Relaxed structures: P63/mmc Zr3Al3C5(0001) on Cmc21 SrBi2Ta2O9(100)

10 cells of Zr3Al3C5(0001) on 3 of SrBi2Ta2O9(100), with [1-100] along [001]; the film is strained by −0.7% and −4.7% in the plane and +1.7% along its normal. The learned potential PET-MAD placed the film on the substrate, for up to three pairs of terminations. DFT then relaxed up to 6 Å on each side of the interface, with the rest of the substrate held and the rest of the film rigid, and the same atoms of each slab alone.

The interface (30 Al, 24 Bi, 50 C, 108 O, 12 Sr, 24 Ta and 30 Zr atoms), relaxed in r2SCAN+rVV10:
278
Lattice="5.518 0 0 0 16.5993 0 0 0 53.76" pbc="T T F"
O 1.394 0.342 7.432
O 4.155 5.213 7.432
O 1.394 5.875 7.432
O 4.155 10.746 7.432
O 1.394 11.408 7.432
O 4.155 16.279 7.432
Bi 5.297 0.95 8.542
Bi 2.537 4.596 8.53
Bi 5.297 6.483 8.542
Bi 2.537 10.129 8.53
Bi 5.297 12.016 8.542
Bi 2.537 15.662 8.53
O 2.872 0.779 9.842
O 0.115 4.758 9.843
O 2.872 6.312 9.842
O 0.115 10.291 9.843
O 2.872 11.845 9.842
O 0.115 15.824 9.843
Ta 2.834 1.353 11.644
O 4.294 2.709 11.582
O 1.533 2.82 11.588
Ta 0.074 4.178 11.643
Ta 2.834 6.886 11.644
O 4.294 8.242 11.582
O 1.533 8.353 11.588
Ta 0.074 9.712 11.643
Ta 2.834 12.419 11.644
O 4.294 13.776 11.582
O 1.533 13.886 11.588
Ta 0.074 15.245 11.643
O 1.445 0.042 12.102
O 4.205 5.49 12.103
O 1.445 5.575 12.102
O 4.205 11.023 12.103
O 1.445 11.108 12.102
O 4.205 16.556 12.103
Sr 0.034 1.392 13.72
O 2.891 1.611 13.72
O 0.132 3.922 13.72
Sr 2.792 4.141 13.72
Sr 0.034 6.925 13.72
O 2.891 7.144 13.72
O 0.132 9.455 13.72
Sr 2.792 9.674 13.72
Sr 0.034 12.458 13.72
O 2.891 12.677 13.72
O 0.132 14.988 13.72
Sr 2.792 15.207 13.72
O 1.41 0.084 15.432
O 4.169 5.449 15.432
O 1.41 5.617 15.432
O 4.169 10.982 15.432
O 1.41 11.151 15.432
O 4.169 16.515 15.432
Ta 2.833 1.373 15.821
O 4.364 2.649 15.821
O 1.605 2.885 15.821
Ta 0.073 4.16 15.821
Ta 2.833 6.906 15.821
O 4.364 8.182 15.821
O 1.605 8.418 15.821
Ta 0.073 9.693 15.821
Ta 2.833 12.439 15.821
O 4.364 13.715 15.821
O 1.605 13.951 15.821
Ta 0.073 15.226 15.821
O 2.911 1.032 17.67
O 0.152 4.501 17.67
O 2.911 6.566 17.67
O 0.152 10.034 17.67
O 2.911 12.099 17.67
O 0.152 15.567 17.67
Bi 5.305 1.216 18.664
Bi 2.546 4.317 18.664
Bi 5.305 6.749 18.664
Bi 2.546 9.85 18.664
Bi 5.305 12.282 18.664
Bi 2.546 15.383 18.664
O 1.296 0.055 19.941
O 4.055 2.712 19.876
O 1.296 2.821 19.876
O 4.055 5.479 19.941
O 1.296 5.588 19.941
O 4.055 8.245 19.876
O 1.296 8.354 19.876
O 4.055 11.012 19.941
O 1.296 11.121 19.941
O 4.055 13.778 19.876
O 1.296 13.887 19.876
O 4.055 16.545 19.941
Bi 2.546 1.55 21.152
Bi 5.305 3.983 21.152
Bi 2.546 7.083 21.152
Bi 5.305 9.516 21.152
Bi 2.546 12.617 21.152
Bi 5.305 15.049 21.152
O 0.152 1.734 22.147
O 2.911 3.799 22.147
O 0.152 7.267 22.147
O 2.911 9.332 22.147
O 0.152 12.8 22.147
O 2.911 14.865 22.147
O 1.605 0.118 23.996
Ta 0.073 1.393 23.995
Ta 2.833 4.14 23.995
O 4.364 5.415 23.996
O 1.605 5.651 23.996
Ta 0.073 6.927 23.995
Ta 2.833 9.673 23.995
O 4.364 10.948 23.996
O 1.605 11.184 23.996
Ta 0.073 12.46 23.995
Ta 2.833 15.206 23.995
O 4.364 16.481 23.996
O 4.169 2.682 24.384
O 1.41 2.851 24.384
O 4.169 8.215 24.384
O 1.41 8.384 24.384
O 4.169 13.748 24.384
O 1.41 13.917 24.384
O 0.132 1.156 26.097
Sr 2.792 1.375 26.097
Sr 0.034 4.158 26.097
O 2.891 4.378 26.097
O 0.132 6.689 26.097
Sr 2.792 6.908 26.097
Sr 0.034 9.691 26.097
O 2.891 9.911 26.097
O 0.132 12.222 26.097
Sr 2.792 12.441 26.097
Sr 0.034 15.225 26.097
O 2.891 15.444 26.097
O 4.193 8.236 27.745
O 4.197 2.72 27.774
O 1.426 2.816 27.79
O 1.432 8.354 27.833
O 1.424 13.88 27.843
O 4.183 13.787 27.858
O 4.347 10.965 28.034
Ta 2.828 9.669 28.128
O 1.582 11.133 28.146
O 1.521 0.079 28.226
Ta 0.048 1.38 28.177
Ta 2.806 4.127 28.182
O 4.325 5.444 28.177
O 1.538 5.601 28.192
Ta 0.057 6.905 28.187
Ta 0.043 12.456 28.165
O 4.286 16.546 28.199
Ta 2.805 15.2 28.293
O 2.958 3.812 30.021
O -0.001 7.411 30.017
O 3.149 9.556 30.002
O 0.11 12.429 30.039
O 0.087 1.887 30.058
O 2.87 14.863 30.109
Bi 5.211 9.436 30.681
Bi 4.999 3.788 30.998
Bi 2.169 12.232 31.059
Bi 2.172 1.516 31.418
Bi 4.887 14.593 31.451
Bi 2.992 6.734 31.67
O 4.026 2.415 32.344
O 1.306 3.367 32.333
O 4.234 8.55 32.332
O 1.411 10.667 32.286
O 4.004 12.74 32.346
O 1.256 13.701 32.361
Al 1.419 10.552 34.031
Al 4.175 12.265 34.049
Al 1.444 0.559 34.065
Al 4.184 2.248 34.096
Al 1.415 3.797 34.058
Al 4.149 5.565 34.075
Al 1.466 7.18 34.069
Al 4.182 8.859 34.073
Al 1.43 13.832 34.099
Al 4.195 15.519 34.078
C 5.075 10.548 34.824
C 5.101 0.587 34.878
C 5.091 3.901 34.875
C 2.315 5.488 34.938
C 5.11 7.196 34.887
C 2.334 8.869 34.885
C 2.342 12.191 34.927
C 2.339 15.497 34.888
C 2.35 2.212 34.966
C 5.11 13.861 34.974
Zr 3.27 0.569 36.39
Zr 0.52 2.216 36.393
Zr 3.266 3.886 36.389
Zr 0.516 5.54 36.377
Zr 3.275 7.201 36.388
Zr 0.518 8.863 36.367
Zr 3.266 10.534 36.366
Zr 0.511 12.192 36.378
Zr 3.278 13.85 36.39
Zr 0.511 15.5 36.387
C 1.417 0.572 37.72
C 4.176 2.225 37.731
C 1.412 3.881 37.729
C 4.172 5.544 37.718
C 1.413 7.209 37.705
C 4.175 8.868 37.705
C 1.413 10.524 37.702
C 4.172 12.18 37.718
C 1.412 13.842 37.727
C 4.177 15.506 37.722
Zr 5.084 0.567 39.104
Zr 2.329 2.228 39.105
Zr 5.088 3.885 39.098
Zr 2.326 5.546 39.105
Zr 5.087 7.208 39.099
Zr 2.329 8.866 39.097
Zr 5.085 10.522 39.091
Zr 2.327 12.186 39.098
Zr 5.088 13.842 39.107
Zr 2.325 15.502 39.102
C 3.246 0.566 40.519
C 0.487 2.225 40.519
C 3.246 3.885 40.519
C 0.487 5.545 40.519
C 3.246 7.205 40.519
C 0.487 8.865 40.519
C 3.246 10.525 40.519
C 0.487 12.185 40.519
C 3.246 13.845 40.519
C 0.487 15.505 40.519
Zr 1.392 0.566 41.797
Zr 4.151 2.226 41.797
Zr 1.392 3.886 41.797
Zr 4.151 5.546 41.797
Zr 1.392 7.206 41.797
Zr 4.151 8.866 41.797
Zr 1.392 10.526 41.797
Zr 4.151 12.185 41.797
Zr 1.392 13.845 41.797
Zr 4.151 15.505 41.797
C 5.078 0.567 43.241
C 2.319 2.227 43.241
C 5.078 3.887 43.241
C 2.319 5.547 43.241
C 5.078 7.207 43.241
C 2.319 8.867 43.241
C 5.078 10.527 43.241
C 2.319 12.187 43.241
C 5.078 13.847 43.241
C 2.319 15.507 43.241
Al 3.228 0.569 44.139
Al 0.469 2.229 44.139
Al 3.228 3.889 44.139
Al 0.469 5.548 44.139
Al 3.228 7.208 44.139
Al 0.469 8.868 44.139
Al 3.228 10.528 44.139
Al 0.469 12.188 44.139
Al 3.228 13.848 44.139
Al 0.469 15.508 44.139
C 3.216 0.565 46.104
C 0.457 2.225 46.104
C 3.216 3.885 46.104
C 0.457 5.545 46.104
C 3.216 7.205 46.104
C 0.457 8.865 46.104
C 3.216 10.525 46.104
C 0.457 12.185 46.104
C 3.216 13.845 46.104
C 0.457 15.505 46.104
Al 5.091 0.566 46.353
Al 2.332 2.226 46.353
Al 5.091 3.886 46.353
Al 2.332 5.546 46.353
Al 5.091 7.206 46.353
Al 2.332 8.866 46.353
Al 5.091 10.526 46.353
Al 2.332 12.186 46.353
Al 5.091 13.846 46.353
Al 2.332 15.506 46.353

The strained slab of P63/mmc Zr3Al3C5(0001) alone (30 Al, 50 C and 30 Zr atoms), relaxed in r2SCAN+rVV10:
110
Lattice="5.518 0 0 0 16.5993 0 0 0 25.6" pbc="T T F"
Al 1.402 0.581 6.688
Al 4.161 2.241 6.688
Al 1.402 3.901 6.688
Al 4.161 5.561 6.688
Al 1.402 7.221 6.688
Al 4.161 8.881 6.688
Al 1.402 10.541 6.688
Al 4.161 12.201 6.688
Al 1.402 13.861 6.688
Al 4.161 15.521 6.688
C 5.062 0.581 7.32
C 2.303 2.241 7.32
C 5.062 3.901 7.32
C 2.303 5.561 7.32
C 5.062 7.221 7.32
C 2.303 8.881 7.32
C 5.062 10.541 7.32
C 2.303 12.201 7.32
C 5.062 13.861 7.32
C 2.303 15.521 7.32
Zr 3.251 0.581 8.978
Zr 0.492 2.241 8.978
Zr 3.251 3.901 8.978
Zr 0.492 5.561 8.978
Zr 3.251 7.221 8.978
Zr 0.492 8.881 8.978
Zr 3.251 10.541 8.978
Zr 0.492 12.201 8.978
Zr 3.251 13.861 8.978
Zr 0.492 15.521 8.978
C 1.391 0.581 10.246
C 4.15 2.241 10.246
C 1.391 3.901 10.246
C 4.15 5.561 10.246
C 1.391 7.221 10.246
C 4.15 8.881 10.246
C 1.391 10.541 10.246
C 4.15 12.201 10.246
C 1.391 13.861 10.246
C 4.15 15.521 10.246
Zr 5.06 0.582 11.651
Zr 2.301 2.241 11.651
Zr 5.06 3.901 11.651
Zr 2.301 5.561 11.651
Zr 5.06 7.221 11.651
Zr 2.301 8.881 11.651
Zr 5.06 10.541 11.651
Zr 2.301 12.201 11.651
Zr 5.06 13.861 11.651
Zr 2.301 15.521 11.651
C 3.219 0.581 13.058
C 0.46 2.241 13.058
C 3.219 3.901 13.058
C 0.46 5.561 13.058
C 3.219 7.221 13.058
C 0.46 8.881 13.058
C 3.219 10.541 13.058
C 0.46 12.201 13.058
C 3.219 13.861 13.058
C 0.46 15.521 13.058
Zr 1.365 0.582 14.335
Zr 4.124 2.242 14.335
Zr 1.365 3.902 14.335
Zr 4.124 5.562 14.335
Zr 1.365 7.222 14.335
Zr 4.124 8.882 14.335
Zr 1.365 10.541 14.335
Zr 4.124 12.201 14.335
Zr 1.365 13.861 14.335
Zr 4.124 15.521 14.335
C 5.051 0.583 15.78
C 2.292 2.243 15.78
C 5.051 3.903 15.78
C 2.292 5.563 15.78
C 5.051 7.223 15.78
C 2.292 8.883 15.78
C 5.051 10.543 15.78
C 2.292 12.203 15.78
C 5.051 13.863 15.78
C 2.292 15.522 15.78
Al 3.201 0.585 16.677
Al 0.442 2.245 16.677
Al 3.201 3.905 16.677
Al 0.442 5.564 16.677
Al 3.201 7.224 16.677
Al 0.442 8.884 16.677
Al 3.201 10.544 16.677
Al 0.442 12.204 16.677
Al 3.201 13.864 16.677
Al 0.442 15.524 16.677
C 3.189 0.581 18.642
C 0.43 2.241 18.642
C 3.189 3.901 18.642
C 0.43 5.561 18.642
C 3.189 7.221 18.642
C 0.43 8.881 18.642
C 3.189 10.541 18.642
C 0.43 12.201 18.642
C 3.189 13.861 18.642
C 0.43 15.521 18.642
Al 5.064 0.582 18.892
Al 2.305 2.242 18.892
Al 5.064 3.902 18.892
Al 2.305 5.562 18.892
Al 5.064 7.222 18.892
Al 2.305 8.882 18.892
Al 5.064 10.542 18.892
Al 2.305 12.202 18.892
Al 5.064 13.862 18.892
Al 2.305 15.522 18.892
